Relaxed point defects in ZnGa3ON3 (Pmn21)

Each is one defect in a periodic cell, named by the atoms that it adds and removes. Nearby atoms may have rearranged, and its site needn't be the most stable one. Unless it was free, the lattice is the bulk crystal's, which may come from another functional.

Ga in place of one N atom (Ga37N35O12Zn12, charge -1, atomic moments summing to 0.7 μB), loosely relaxed in r2SCAN:
96
Lattice="0 0 -10.3858 9.5665 0 -5.1929 0 -11.0916 0" pbc="T T T"
N 7.931 -7.783 -13.754
N 6.37 -5.063 -13.635
N 7.971 -2.331 -13.621
O 6.408 -10.506 -13.52
Ga 9.552 -8.761 -13.267
Ga 6.417 -8.674 -12.963
Ga 7.971 -5.984 -13.013
Ga 6.378 -3.216 -12.995
Ga 9.565 -3.223 -12.992
Zn 4.819 -0.474 -12.958
Zn 8.064 -0.451 -12.963
N 3.19 -8.722 -11.051
N 7.931 -5.903 -11.056
N 6.341 -8.67 -11.045
N 4.756 -5.972 -11.042
N 1.595 -5.917 -11.044
N 3.194 -3.198 -11.034
N 6.327 -3.235 -11.048
O 7.888 -0.677 -10.95
O 1.669 -0.555 -10.968
O 4.795 -0.503 -10.938
Ga 1.605 -7.789 -10.481
Zn 6.444 -10.526 -10.412
Ga 4.748 -7.816 -10.397
Ga 6.329 -5.056 -10.399
Ga 3.187 -5.043 -10.388
Ga 7.938 -2.455 -10.369
Ga 4.78 -2.318 -10.355
Zn 3.193 -10.542 -10.344
Ga 7.898 -7.711 -10.343
Ga 1.6 -2.341 -10.34
O 0 -10.619 -8.692
N 1.62 -7.794 -8.552
N 4.761 -7.829 -8.451
N 7.963 -2.37 -8.452
O 6.342 -10.514 -8.378
N 7.922 -7.791 -8.391
N -0.001 -5.069 -8.442
N 3.192 -5.07 -8.442
N 6.359 -5.066 -8.448
N 1.594 -2.333 -8.428
N 4.778 -2.319 -8.436
O 3.157 -10.507 -8.33
O 9.563 -10.626 -8.033
Ga 3.147 -8.677 -7.77
Ga 6.342 -8.702 -7.775
Ga 1.591 -5.991 -7.817
Ga 4.778 -5.986 -7.8
Ga 7.965 -5.943 -7.793
Ga 3.188 -3.22 -7.804
Ga 6.359 -3.224 -7.793
Ga 9.565 -3.222 -7.794
Zn 1.504 -0.452 -7.768
Zn 4.743 -0.475 -7.765
Zn 7.857 -0.541 -7.763
Ga 0.013 -9.128 -5.857
N 3.228 -8.673 -5.852
N 6.376 -8.726 -5.871
N 9.564 -8.646 -5.907
N 1.63 -5.915 -5.858
N 7.973 -5.916 -5.858
N 3.243 -3.246 -5.857
N 4.814 -5.977 -5.849
N 0.004 -3.245 -5.847
N 6.374 -3.201 -5.841
O 1.699 -0.693 -5.763
O 7.894 -0.556 -5.775
O 4.773 -0.507 -5.744
Zn 9.564 -10.568 -5.468
Ga 7.955 -7.789 -5.295
Zn 3.124 -10.528 -5.215
Ga 4.82 -7.82 -5.205
Ga 0 -5.087 -5.214
Ga 3.237 -5.065 -5.207
Ga 6.381 -5.046 -5.196
Ga 1.638 -2.462 -5.172
Ga 4.788 -2.324 -5.163
Zn 6.369 -10.543 -5.15
Ga 1.682 -7.72 -5.123
Ga 7.968 -2.342 -5.148
Zn 0.018 -11.064 -4.841
N 4.804 -7.827 -3.258
N 0.002 -5.071 -3.259
N 3.206 -5.065 -3.255
N 1.602 -2.37 -3.255
O 3.221 -10.507 -3.179
N 1.646 -7.787 -3.18
N 4.787 -2.317 -3.244
Ga -0.001 -8.692 -2.653
Ga 3.227 -8.697 -2.57
Ga 4.788 -5.984 -2.607
Ga 1.605 -5.94 -2.591
Ga 3.21 -3.223 -2.598
Zn 1.708 -0.538 -2.57
N 0.001 -3.188 -0.65
Ga 0.001 -5.041 -0.004

Ga in place of one Zn atom (Ga37N36O12Zn11, charge +1), loosely relaxed in r2SCAN:
96
Lattice="0 0 -10.3858 9.5665 0 -5.1929 0 -11.0916 0" pbc="T T T"
N 7.972 -7.856 -13.641
N 6.379 -5.097 -13.64
N 7.976 -2.353 -13.636
O 6.384 -10.537 -13.546
Ga 6.375 -8.712 -12.955
Ga 7.972 -5.997 -12.991
Ga 6.378 -3.248 -12.997
Zn 4.785 -0.52 -12.977
Zn 7.951 -0.524 -12.958
N 3.186 -8.731 -11.041
N 6.375 -8.734 -11.039
N 1.588 -6.002 -11.043
N 4.78 -5.989 -11.041
N 7.973 -5.999 -11.04
N 3.177 -3.225 -11.045
N 6.378 -3.237 -11.044
O 4.772 -0.556 -10.948
O 7.974 -0.552 -10.95
O 1.513 -0.494 -10.914
Ga 0 -10.571 -10.378
Zn 3.218 -10.563 -10.366
Zn 6.371 -10.576 -10.38
Ga 1.611 -7.836 -10.394
Ga 4.785 -7.839 -10.4
Ga 7.971 -7.85 -10.405
Ga 3.186 -5.087 -10.399
Ga 6.38 -5.092 -10.398
Ga 1.59 -2.382 -10.353
Ga 4.783 -2.383 -10.361
Ga 7.972 -2.382 -10.36
O 0.002 -10.534 -8.462
O 3.182 -10.535 -8.35
N 1.596 -7.854 -8.448
N 4.783 -7.852 -8.447
N 7.975 -7.857 -8.445
N 0.001 -5.096 -8.444
N 3.187 -5.096 -8.446
N 6.379 -5.096 -8.443
N 1.591 -2.353 -8.443
N 4.783 -2.36 -8.445
N 7.973 -2.356 -8.439
O 6.375 -10.539 -8.348
Ga 0.002 -8.695 -7.767
Ga 3.194 -8.71 -7.759
Ga 6.376 -8.713 -7.77
Ga 9.564 -8.718 -7.784
Ga 1.597 -5.996 -7.797
Ga 4.784 -5.998 -7.803
Ga 7.973 -5.999 -7.807
Ga 0.001 -3.248 -7.798
Ga 3.191 -3.247 -7.805
Ga 6.377 -3.246 -7.806
Zn 1.616 -0.524 -7.764
Zn 4.78 -0.52 -7.785
Zn 7.959 -0.515 -7.813
N 0 -8.748 -5.857
N 6.378 -8.733 -5.851
N 7.981 -6.003 -5.851
N 3.191 -3.239 -5.852
N 6.392 -3.225 -5.85
N 9.565 -8.792 -5.83
N 3.191 -8.734 -5.844
N 1.595 -6 -5.845
N 4.789 -5.99 -5.848
N 0.001 -3.238 -5.847
O 1.593 -0.554 -5.756
O 4.793 -0.557 -5.755
O 8.054 -0.496 -5.722
Zn 0.001 -10.583 -5.18
Zn 3.192 -10.576 -5.184
Zn 6.346 -10.564 -5.178
Ga 1.595 -7.85 -5.21
Ga 4.781 -7.839 -5.207
Ga 7.952 -7.837 -5.201
Ga 0.001 -5.094 -5.206
Ga 3.19 -5.092 -5.204
Ga 6.384 -5.089 -5.207
Ga 1.598 -2.383 -5.168
Ga 4.786 -2.383 -5.169
Ga 7.981 -2.384 -5.16
N 1.588 -7.859 -3.25
N 4.783 -7.853 -3.253
N 0.001 -5.096 -3.252
N 3.188 -5.097 -3.25
N 4.786 -2.36 -3.253
O 3.188 -10.538 -3.152
N 1.595 -2.357 -3.247
O 0 -10.544 -3.144
Ga 3.19 -8.712 -2.574
Ga 1.596 -6 -2.615
Ga 4.784 -5.999 -2.609
Ga 0.001 -3.248 -2.614
Ga 3.192 -3.246 -2.615
Zn 1.606 -0.517 -2.617
N 0.003 -3.232 -0.657
Ga 0.002 -5.091 -0.01

O in place of one N atom (Ga72N71O25Zn24, charge +1), relaxed in r2SCAN:
192
Lattice="-9.5665 0 -10.3858 -9.5665 0 10.3858 -9.5665 11.0916 0" pbc="T T T"
N -11.164 3.24 -8.424
N -15.943 5.99 -8.441
N -17.538 8.727 -8.443
O -9.569 0.559 -8.301
Ga -12.769 2.37 -7.771
Ga -9.567 2.383 -7.847
Ga -14.351 5.088 -7.798
Ga -15.942 7.841 -7.804
Zn -20.751 10.56 -7.787
Zn -17.52 10.562 -7.791
O -9.565 2.382 -5.862
N -12.741 2.354 -5.85
N -17.537 5.102 -5.843
N -14.346 5.099 -5.843
N -11.149 5.098 -5.847
N -19.132 7.864 -5.848
N -15.943 7.861 -5.849
N -12.753 7.857 -5.845
O -20.725 10.561 -5.757
O -17.534 10.562 -5.759
Zn -9.562 0.447 -5.161
Zn -12.773 0.514 -5.172
Zn -6.354 0.516 -5.171
Ga -14.354 3.251 -5.203
Ga -11.225 3.295 -5.186
Ga -7.905 3.295 -5.185
Ga -19.131 6.007 -5.201
Ga -15.945 6.007 -5.201
Ga -12.761 6.014 -5.199
Ga -20.728 8.719 -5.167
Ga -17.535 8.719 -5.171
Ga -14.349 8.72 -5.166
N -14.345 3.233 -3.251
N -11.151 3.23 -3.263
N -7.98 3.23 -3.263
N -20.726 8.736 -3.252
N -17.539 8.734 -3.255
O -15.944 0.553 -3.152
O -12.753 0.551 -3.153
O -9.566 0.566 -3.183
O -6.38 0.554 -3.153
N -17.54 3.235 -3.243
N -19.133 5.995 -3.246
N -15.942 5.992 -3.247
N -12.752 5.99 -3.248
N -9.566 5.993 -3.247
N -14.35 8.729 -3.249
N -11.161 8.731 -3.244
Ga -15.944 2.374 -2.568
Ga -12.758 2.369 -2.563
Ga -9.566 2.375 -2.557
Ga -6.372 2.372 -2.563
Ga -20.726 5.091 -2.605
Ga -17.538 5.089 -2.606
Ga -14.35 5.087 -2.605
Ga -11.159 5.096 -2.6
Ga -7.974 5.095 -2.6
Ga -22.321 7.847 -2.608
Ga -19.133 7.847 -2.61
Ga -15.944 7.845 -2.609
Ga -12.755 7.846 -2.606
Ga -9.566 7.85 -2.606
Zn -23.922 10.57 -2.585
Zn -20.73 10.571 -2.575
Zn -17.534 10.57 -2.582
Zn -14.35 10.569 -2.583
N -12.753 2.364 -0.651
N -9.566 2.36 -0.652
N -6.379 2.367 -0.652
N -14.35 5.101 -0.651
N -11.16 5.098 -0.652
N -7.972 5.099 -0.653
N -22.321 7.86 -0.655
N -19.134 7.86 -0.655
N -15.945 7.859 -0.656
N -12.755 7.857 -0.653
N -9.566 7.856 -0.653
N -19.132 2.358 -0.633
N -15.943 2.366 -0.647
N -3.188 2.365 -0.643
N -20.727 5.101 -0.647
N -17.539 5.102 -0.648
O -27.107 10.541 -0.551
O -23.916 10.544 -0.559
O -20.727 10.546 -0.557
O -17.542 10.545 -0.563
O -14.353 10.543 -0.557
O -11.162 10.542 -0.544
Zn -19.134 0.509 0.017
Zn -15.943 0.52 0.004
Zn -12.757 0.521 0.019
Zn -9.566 0.517 0.021
Zn -6.382 0.522 0.01
Zn -3.195 0.52 0.011
Ga -11.161 3.249 -0.007
Ga -20.73 3.254 -0.016
Ga -17.534 3.254 -0.018
Ga -14.347 3.252 -0.012
Ga -7.972 3.25 -0.007
Ga -4.784 3.253 -0.012
Ga -22.324 6.01 -0.01
Ga -19.133 6.011 -0.012
Ga -15.944 6.009 -0.01
Ga -12.756 6.005 -0.008
Ga -9.565 6.006 -0.007
Ga -6.377 6.007 -0.009
Ga -23.916 8.722 0.024
Ga -20.728 8.723 0.028
Ga -17.538 8.722 0.023
Ga -14.35 8.72 0.024
Ga -11.161 8.715 0.027
Ga -7.97 8.716 0.024
N -14.346 3.235 1.944
N -11.16 3.234 1.944
N -7.975 3.235 1.943
N -4.786 3.236 1.944
N -22.323 5.994 1.947
N -19.134 5.997 1.946
N -15.944 5.993 1.946
N -12.755 5.99 1.946
N -9.566 5.992 1.946
N -23.916 8.728 1.943
N -20.728 8.732 1.945
N -17.538 8.731 1.941
N -14.349 8.728 1.942
N -11.16 8.726 1.945
O -15.941 0.553 2.037
O -12.754 0.551 2.044
O -9.567 0.551 2.043
O -6.381 0.554 2.036
O -3.195 0.552 2.041
N -17.535 3.239 1.96
Ga -15.931 2.369 2.614
Ga -12.751 2.371 2.628
Ga -9.568 2.372 2.629
Ga -6.383 2.374 2.624
Ga -20.729 5.106 2.581
Ga -17.538 5.104 2.58
Ga -14.348 5.088 2.587
Ga -11.159 5.087 2.59
Ga -7.972 5.087 2.589
Ga -22.321 7.849 2.586
Ga -15.944 7.848 2.582
Ga -12.756 7.842 2.584
Ga -9.566 7.842 2.584
Ga -19.133 7.853 2.584
Zn -23.911 10.569 2.605
Zn -20.726 10.572 2.617
Zn -17.539 10.572 2.607
Zn -14.362 10.569 2.602
N -15.956 2.355 4.536
N -12.758 2.362 4.546
N -9.566 2.363 4.546
N -6.374 2.364 4.543
N -17.551 5.097 4.537
N -14.353 5.099 4.543
N -11.16 5.101 4.544
N -19.134 7.86 4.541
N -15.946 7.856 4.538
N -12.754 7.861 4.538
O -23.911 10.543 4.634
O -20.727 10.543 4.642
O -17.539 10.541 4.635
O -14.353 10.543 4.631
Zn -12.751 0.521 5.216
Zn -9.565 0.521 5.21
Zn -6.385 0.521 5.205
Ga -11.159 3.249 5.187
Ga -14.342 3.251 5.184
Ga -7.973 3.25 5.186
Ga -19.133 6.023 5.192
Ga -15.939 6.013 5.185
Ga -12.754 6.007 5.185
Ga -20.729 8.724 5.226
Ga -17.537 8.723 5.22
Ga -14.35 8.72 5.218
N -14.351 3.234 7.136
N -11.161 3.235 7.144
N -15.947 5.99 7.136
N -12.756 5.994 7.139
N -17.538 8.729 7.138
N -14.35 8.729 7.135
O -9.567 0.55 7.24
O -12.756 0.55 7.242
Ga -12.755 2.372 7.823
Ga -9.567 2.369 7.824
Ga -14.35 5.089 7.781
Ga -15.943 7.845 7.778
Zn -20.726 10.571 7.811
Zn -17.538 10.571 7.802
N -14.349 5.102 9.734
N -15.943 7.857 9.731

N in place of one O atom (Ga72N73O23Zn24, charge -1), relaxed in r2SCAN:
192
Lattice="-9.5665 0 -10.3858 -9.5665 0 10.3858 -9.5665 11.0916 0" pbc="T T T"
N -11.164 3.258 -8.446
N -15.94 5.988 -8.448
N -17.523 8.716 -8.448
N -9.568 0.536 -8.35
Ga -9.567 2.313 -7.781
Ga -12.741 2.366 -7.775
Ga -14.347 5.085 -7.807
Ga -15.942 7.844 -7.808
Zn -20.669 10.598 -7.816
Zn -17.601 10.597 -7.816
N -12.754 2.366 -5.851
N -17.537 5.103 -5.852
N -14.348 5.101 -5.85
N -19.133 7.857 -5.853
N -15.938 7.854 -5.852
N -12.754 7.86 -5.855
N -9.568 2.39 -5.834
N -11.162 5.111 -5.848
O -20.75 10.53 -5.732
O -17.523 10.53 -5.734
Zn -12.756 0.52 -5.193
Zn -9.572 0.521 -5.244
Zn -6.385 0.521 -5.2
Ga -14.346 3.248 -5.214
Ga -11.159 3.254 -5.211
Ga -7.975 3.254 -5.214
Ga -19.132 6.009 -5.21
Ga -15.942 6.006 -5.209
Ga -12.755 6.008 -5.207
Ga -20.73 8.72 -5.174
Ga -17.535 8.72 -5.177
Ga -14.348 8.722 -5.174
N -17.536 3.236 -3.266
N -14.351 3.235 -3.258
N -11.164 3.241 -3.251
N -7.968 3.241 -3.254
N -19.132 5.989 -3.254
N -15.943 5.991 -3.255
N -12.756 5.994 -3.253
N -9.566 5.994 -3.253
N -20.727 8.724 -3.251
N -17.538 8.722 -3.253
N -14.35 8.73 -3.256
N -11.161 8.729 -3.262
O -15.944 0.554 -3.173
O -12.761 0.553 -3.157
O -9.565 0.555 -3.176
O -6.372 0.554 -3.162
Ga -15.947 2.373 -2.577
Ga -12.756 2.375 -2.576
Ga -9.565 2.372 -2.589
Ga -6.376 2.375 -2.58
Ga -20.727 5.085 -2.61
Ga -17.537 5.085 -2.611
Ga -14.35 5.086 -2.612
Ga -11.161 5.091 -2.61
Ga -7.971 5.089 -2.61
Ga -22.321 7.844 -2.614
Ga -19.133 7.841 -2.615
Ga -15.943 7.842 -2.615
Ga -12.754 7.847 -2.613
Ga -9.568 7.848 -2.613
Zn -23.923 10.573 -2.592
Zn -20.722 10.577 -2.612
Zn -17.539 10.574 -2.614
Zn -14.348 10.573 -2.591
N -19.133 2.365 -0.682
N -15.947 2.362 -0.661
N -12.756 2.364 -0.657
N -9.565 2.367 -0.665
N -6.376 2.366 -0.661
N -3.185 2.36 -0.658
N -20.726 5.101 -0.659
N -17.538 5.101 -0.66
N -14.351 5.099 -0.659
N -11.161 5.104 -0.656
N -7.971 5.105 -0.657
N -22.32 7.858 -0.66
N -19.132 7.858 -0.66
N -15.943 7.858 -0.662
N -12.757 7.857 -0.662
N -9.567 7.861 -0.661
O -27.092 10.533 -0.601
O -23.915 10.542 -0.567
O -20.725 10.544 -0.574
O -17.537 10.542 -0.577
O -14.349 10.543 -0.566
O -11.17 10.533 -0.6
Zn -15.963 0.515 0.014
Zn -12.759 0.519 0.002
Zn -9.562 0.525 -0.009
Zn -6.376 0.521 -0.003
Zn -3.165 0.513 0.017
Ga -20.717 3.241 -0.009
Ga -17.55 3.242 -0.009
Ga -14.355 3.246 -0.018
Ga -4.776 3.246 -0.018
Ga -11.161 3.251 -0.022
Ga -7.97 3.253 -0.025
Ga -22.319 6.004 -0.014
Ga -19.132 6.004 -0.015
Ga -15.946 6.004 -0.015
Ga -12.758 6.008 -0.014
Ga -9.566 6.014 -0.014
Ga -6.375 6.008 -0.015
Ga -23.916 8.722 0.018
Ga -20.727 8.722 0.015
Ga -17.537 8.721 0.012
Ga -14.348 8.722 0.019
Ga -11.162 8.732 0.024
Ga -7.97 8.732 0.021
Zn -19.128 0.532 0.095
N -14.351 3.236 1.935
N -11.161 3.237 1.932
N -7.971 3.238 1.93
N -4.78 3.236 1.935
N -17.536 3.258 1.94
N -22.323 5.998 1.939
N -19.132 5.999 1.939
N -15.942 5.997 1.937
N -12.759 5.987 1.939
N -9.567 5.993 1.94
N -23.911 8.727 1.936
N -20.726 8.734 1.935
N -17.539 8.732 1.932
N -14.355 8.726 1.937
N -11.177 8.716 1.94
O -15.909 0.55 2.029
O -3.227 0.549 2.032
O -12.747 0.552 2.03
O -9.564 0.555 2.023
O -6.386 0.553 2.025
Ga -15.958 2.366 2.607
Ga -12.759 2.375 2.61
Ga -9.565 2.378 2.607
Ga -6.374 2.375 2.608
Ga -20.725 5.087 2.582
Ga -17.538 5.087 2.581
Ga -14.353 5.084 2.58
Ga -11.161 5.091 2.58
Ga -7.971 5.091 2.58
Ga -22.32 7.845 2.576
Ga -19.133 7.845 2.573
Ga -15.945 7.843 2.575
Ga -12.757 7.843 2.58
Ga -9.566 7.858 2.572
Zn -23.917 10.57 2.6
Zn -20.723 10.576 2.596
Zn -17.537 10.573 2.591
Zn -14.354 10.569 2.598
N -15.945 2.367 4.532
N -12.755 2.365 4.529
N -9.565 2.369 4.524
N -6.377 2.366 4.527
N -17.537 5.111 4.537
N -14.351 5.1 4.536
N -11.161 5.102 4.535
N -19.133 7.862 4.527
N -15.944 7.858 4.53
N -12.76 7.853 4.536
O -23.91 10.542 4.63
O -20.725 10.544 4.623
O -17.539 10.541 4.618
O -14.359 10.541 4.629
Zn -12.755 0.524 5.195
Zn -9.562 0.527 5.183
Zn -6.382 0.524 5.19
Ga -14.353 3.247 5.172
Ga -11.162 3.25 5.172
Ga -7.969 3.252 5.169
Ga -19.132 6.01 5.177
Ga -15.944 6.007 5.178
Ga -12.757 6.004 5.178
Ga -20.726 8.72 5.209
Ga -17.537 8.72 5.207
Ga -14.351 8.72 5.212
N -14.347 3.235 7.128
N -11.163 3.235 7.122
N -15.943 5.994 7.132
N -12.755 5.991 7.133
N -17.539 8.727 7.122
N -14.35 8.729 7.131
O -12.755 0.552 7.218
O -9.563 0.554 7.201
Ga -12.752 2.371 7.813
Ga -9.565 2.371 7.804
Ga -14.35 5.086 7.774
Ga -15.945 7.846 7.772
Zn -20.719 10.578 7.786
Zn -17.541 10.574 7.786
N -14.347 5.099 9.728
N -15.941 7.857 9.723
